Relaxed crystal structures

TbH2 (Fm-3m), relaxed in PBE:
{"group": "Fm-3m", "cell": {"a": 5.244}, "sites": [["Tb", "4a", 0, 0, 0], ["H", "8c", 0.25, 0.25, 0.25]]}

TbOH (F-43m), relaxed in PBE:
{"group": "F-43m", "cell": {"a": 5.339}, "sites": [["Tb", "4a", 0, 0, 0], ["O", "4c", 0.25, 0.25, 0.25], ["H", "4d", 0.75, 0.75, 0.75]]}

TbNiH3 (Cmcm), relaxed in PBE:
{"group": "Cmcm", "cell": {"a": 3.71, "b": 11.225, "c": 4.555}, "sites": [["Tb", "4c", 0, 0.1352, 0.25], ["Ni", "4c", 0, 0.4218, 0.25], ["H", "4c", 0, 0.9284, 0.25], ["H", "8f", 0, 0.3171, 0.4961]]}

TbFeH3 (Pm-3m), relaxed in PBE:
{"group": "Pm-3m", "cell": {"a": 3.549}, "sites": [["Tb", "1a", 0, 0, 0], ["Fe", "1b", 0.5, 0.5, 0.5], ["H", "3c", 0, 0.5, 0.5]]}

TbFeH3 (Pm-3m), no spin, relaxed in PBE:
{"group": "Pm-3m", "cell": {"a": 3.515}, "sites": [["Tb", "1a", 0, 0, 0], ["Fe", "1b", 0.5, 0.5, 0.5], ["H", "3c", 0, 0.5, 0.5]]}

Tb2CH2 (P-3m1), relaxed in PBE:
{"group": "P-3m1", "cell": {"a": 3.691, "c": 6.056}, "sites": [["Tb", "2d", "1/3", "2/3", 0.2254], ["C", "1a", 0, 0, 0], ["H", "2d", "1/3", "2/3", 0.6108]]}

TbB2H2 (P-3m1), relaxed in PBE:
{"group": "P-3m1", "cell": {"a": 3.456, "c": 4.02}, "sites": [["Tb", "1a", 0, 0, 0], ["B", "2d", "1/3", "2/3", 0.4806], ["H", "2d", "1/3", "2/3", 0.1534]]}

TbFe2H2 (I-4), relaxed in PBE:
{"group": "I-4", "cell": {"a": 5.392, "c": 7.592}, "sites": [["Tb", "2a", 0, 0, 0], ["Tb", "2c", 0, 0.5, 0.25], ["Fe", "8g", 0.4974, 0.737, 0.1107], ["H", "8g", 0.2393, 0.827, 0.2095]]}

Tb2NH3 (Pn-3m), relaxed in PBE:
{"group": "Pn-3m", "origin": 1, "cell": {"a": 5.343}, "sites": [["Tb", "4b", 0.25, 0.25, 0.25], ["N", "2a", 0, 0, 0], ["H", "6d", 0, 0.5, 0.5]]}

TbCoH3 (Pm-3m), relaxed in PBE:
{"group": "Pm-3m", "cell": {"a": 3.514}, "sites": [["Tb", "1a", 0, 0, 0], ["Co", "1b", 0.5, 0.5, 0.5], ["H", "3c", 0, 0.5, 0.5]]}

TbOH (Pnma), relaxed in PBE:
{"group": "Pnma", "cell": {"a": 6.058, "b": 3.706, "c": 6.676}, "sites": [["Tb", "4c", 0.2272, 0.25, 0.0956], ["O", "4c", 0.3505, 0.25, 0.4149], ["H", "4c", 0.9785, 0.25, 0.658]]}

TbH3 (Fm-3m), relaxed in PBE:
{"group": "Fm-3m", "cell": {"a": 5.195}, "sites": [["Tb", "4a", 0, 0, 0], ["H", "8c", 0.25, 0.25, 0.25], ["H", "4b", 0.5, 0.5, 0.5]]}

TbBe2H2 (P-3m1), relaxed in PBE:
{"group": "P-3m1", "cell": {"a": 3.821, "c": 4.139}, "sites": [["Tb", "1a", 0, 0, 0], ["Be", "2d", "1/3", "2/3", 0.4646], ["H", "2d", "1/3", "2/3", 0.1089]]}
